Relaxed crystal structures

Ca3V2Si4O14 (C2/c), relaxed in r2SCAN+U:
{"group": "C2/c", "cell": {"a": 17.017, "b": 7.638, "c": 10.045, "beta": 124.01}, "sites": [["Ca", "4e", 0, 0.3463, 0.25], ["Ca", "8f", 0.2016, 0.0323, 0.4641], ["V", "4a", 0, 0, 0], ["V", "4e", 0, 0.8009, 0.25], ["Si", "8f", 0.1265, 0.3398, 0.6476], ["Si", "8f", 0.1746, 0.2915, 0.1516], ["O", "8f", 0.0547, 0.4056, 0.6913], ["O", "8f", 0.0724, 0.0291, 0.7266], ["O", "8f", 0.0846, 0.2014, 0.5003], ["O", "8f", 0.098, 0.1695, 0.0047], ["O", "8f", 0.1652, 0.4958, 0.0889], ["O", "8f", 0.1815, 0.2888, 0.3168], ["O", "8f", 0.2235, 0.2734, 0.8192]]}

Ti2V2O7 (C2/m), relaxed in r2SCAN+U:
{"group": "C2/m", "cell": {"a": 6.231, "b": 8.45, "c": 5.125, "beta": 98.86}, "sites": [["Ti", "4i", 0.2597, 0, 0.3989], ["V", "4g", 0, 0.3115, 0], ["O", "2c", 0, 0, 0.5], ["O", "4i", 0.4307, 0, 0.7421], ["O", "8j", 0.2333, 0.1845, 0.2061]]}

Ti2V2O7 (P-1), relaxed in r2SCAN+U:
{"group": "P-1", "cell": {"a": 5.58, "b": 7.028, "c": 6.939, "alpha": 64.32, "beta": 104.33, "gamma": 108.67}, "sites": [["Ti", "2i", 0.2216, 0.1011, 0.1187], ["V", "2i", 0.2247, 0.5867, 0.1352], ["Ti", "2i", 0.7043, 0.2415, 0.4046], ["V", "2i", 0.6803, 0.7383, 0.406], ["O", "2i", 0.0992, 0.8492, 0.03], ["O", "2i", 0.5822, 0.7393, 0.1054], ["O", "2i", 0.8642, 0.4116, 0.1686], ["O", "2i", 0.331, 0.2982, 0.2713], ["O", "2i", 0.5269, 0.9854, 0.3272], ["O", "2i", 0.0398, 0.8718, 0.3947], ["O", "2i", 0.3, 0.5708, 0.4506]]}

V7O13 (P-1), relaxed in r2SCAN+U:
{"group": "P-1", "cell": {"a": 5.463, "b": 6.952, "c": 11.217, "alpha": 83.02, "beta": 90.13, "gamma": 72.36}, "sites": [["V", "1a", 0, 0, 0], ["V", "1c", 0, 0.5, 0], ["V", "2i", 0.207, 0.2818, 0.5602], ["V", "2i", 0.2165, 0.7816, 0.5532], ["V", "2i", 0.2013, 0.9949, 0.2946], ["V", "2i", 0.1967, 0.4869, 0.2854], ["V", "2i", 0.4102, 0.2532, 0.8591], ["V", "2i", 0.3901, 0.7603, 0.8522], ["O", "2i", 0.032, 0.4238, 0.8309], ["O", "2i", 0.0531, 0.5674, 0.5925], ["O", "2i", 0.1134, 0.7319, 0.9478], ["O", "2i", 0.1258, 0.7365, 0.3779], ["O", "2i", 0.1599, 0.8551, 0.7085], ["O", "2i", 0.1943, 0.0546, 0.4749], ["O", "2i", 0.2383, 0.9084, 0.137], ["O", "2i", 0.2859, 0.0313, 0.8968], ["O", "2i", 0.3257, 0.2152, 0.2508], ["O", "2i", 0.3642, 0.3299, 0.0141], ["O", "2i", 0.4213, 0.1881, 0.6794], ["O", "2i", 0.4575, 0.3376, 0.4449], ["O", "2i", 0.5075, 0.4871, 0.796]]}

V7O13 (P1), relaxed in r2SCAN+U:
{"group": "P1", "cell": {"a": 5.464, "b": 6.954, "c": 11.229, "alpha": 83.03, "beta": 90.21, "gamma": 72.29}, "sites": [["V", "1a", 0, 0, 0], ["V", "1a", -0.0004, 0.4985, 0.0055], ["V", "1a", 0.2082, 0.2807, 0.5646], ["V", "1a", 0.7948, 0.7172, 0.444], ["V", "1a", 0.2186, 0.7798, 0.5579], ["V", "1a", 0.7851, 0.2173, 0.4505], ["V", "1a", 0.1995, 0.9957, 0.3009], ["V", "1a", 0.8029, 0.0023, 0.7087], ["V", "1a", 0.1989, 0.486, 0.2901], ["V", "1a", 0.8056, 0.5119, 0.719], ["V", "1a", 0.411, 0.2526, 0.8598], ["V", "1a", 0.586, 0.7527, 0.1454], ["V", "1a", 0.3943, 0.7562, 0.8582], ["V", "1a", 0.6027, 0.2445, 0.1485], ["O", "1a", 0.032, 0.4212, 0.8357], ["O", "1a", 0.9711, 0.5748, 0.1739], ["O", "1a", 0.0541, 0.5668, 0.5969], ["O", "1a", 0.9495, 0.4314, 0.4117], ["O", "1a", 0.1178, 0.7254, 0.952], ["O", "1a", 0.8897, 0.2638, 0.0566], ["O", "1a", 0.1275, 0.7343, 0.3825], ["O", "1a", 0.8756, 0.2628, 0.627], ["O", "1a", 0.1612, 0.8541, 0.7128], ["O", "1a", 0.8416, 0.1425, 0.2959], ["O", "1a", 0.1952, 0.0537, 0.48], ["O", "1a", 0.8075, 0.944, 0.5291], ["O", "1a", 0.2424, 0.9049, 0.1401], ["O", "1a", 0.7685, 0.0862, 0.8688], ["O", "1a", 0.2821, 0.025, 0.9015], ["O", "1a", 0.7196, 0.9645, 0.1097], ["O", "1a", 0.3286, 0.2153, 0.255], ["O", "1a", 0.6765, 0.7838, 0.7551], ["O", "1a", 0.3685, 0.3271, 0.021], ["O", "1a", 0.6358, 0.6681, 0.9921], ["O", "1a", 0.4227, 0.1872, 0.6845], ["O", "1a", 0.5777, 0.8111, 0.3254], ["O", "1a", 0.459, 0.3362, 0.45], ["O", "1a", 0.5452, 0.6622, 0.5591], ["O", "1a", 0.5051, 0.492, 0.7981], ["O", "1a", 0.5003, 0.5105, 0.2096]]}

NiV11O18 (P1), relaxed in r2SCAN+U:
{"group": "P1", "cell": {"a": 5.457, "b": 7.411, "c": 8.701, "alpha": 113.05, "beta": 105.45, "gamma": 96.49}, "sites": [["Ni", "1a", 0.0083, -0.0025, -0.0008], ["V", "1a", 0.2623, 0.3632, 0.3283], ["V", "1a", 0.2654, 0.8672, 0.3309], ["V", "1a", 0.3354, 0.3331, 0.6662], ["V", "1a", 0.3383, 0.8335, 0.6662], ["V", "1a", 0.6031, 0.7034, -0.0008], ["V", "1a", 0.6037, 0.1933, 0.9966], ["V", "1a", 0.6659, 0.6621, 0.3297], ["V", "1a", 0.6652, 0.1638, 0.3324], ["V", "1a", 0.9332, 0.5351, 0.6672], ["V", "1a", 0.9343, 0.031, 0.6673], ["V", "1a", 1.0009, 0.4985, 0.9974], ["O", "1a", 0.0015, 0.3095, 0.1035], ["O", "1a", 0.031, 0.3288, 0.764], ["O", "1a", 0.0265, 0.329, 0.4626], ["O", "1a", 0.2343, 0.0313, 0.5621], ["O", "1a", 0.2425, 0.0379, 0.866], ["O", "1a", 0.268, 0.0646, 0.2384], ["O", "1a", 0.3416, 0.641, 0.7687], ["O", "1a", 0.3617, 0.6622, 0.1246], ["O", "1a", 0.3656, 0.6604, 0.4318], ["O", "1a", 0.5628, 0.3663, 0.535], ["O", "1a", 0.5692, 0.3661, 0.2256], ["O", "1a", 0.596, 0.3961, 0.8957], ["O", "1a", 0.6722, 0.9653, 0.4355], ["O", "1a", 0.687, 0.9952, 0.1043], ["O", "1a", 0.6958, 0.9999, 0.7906], ["O", "1a", 0.8983, 0.6937, 0.8935], ["O", "1a", 0.9023, 0.7024, 0.2049], ["O", "1a", 0.9289, 0.7244, 0.5622]]}

AgVTeO6 (P-31c), relaxed in r2SCAN+U:
{"group": "P-31c", "cell": {"a": 5.099, "c": 10.072}, "sites": [["Ag", "2b", 0, 0, 0], ["V", "2c", "1/3", "2/3", 0.25], ["Te", "2d", "2/3", "1/3", 0.25], ["O", "12i", 0.0065, 0.3861, 0.1446]]}
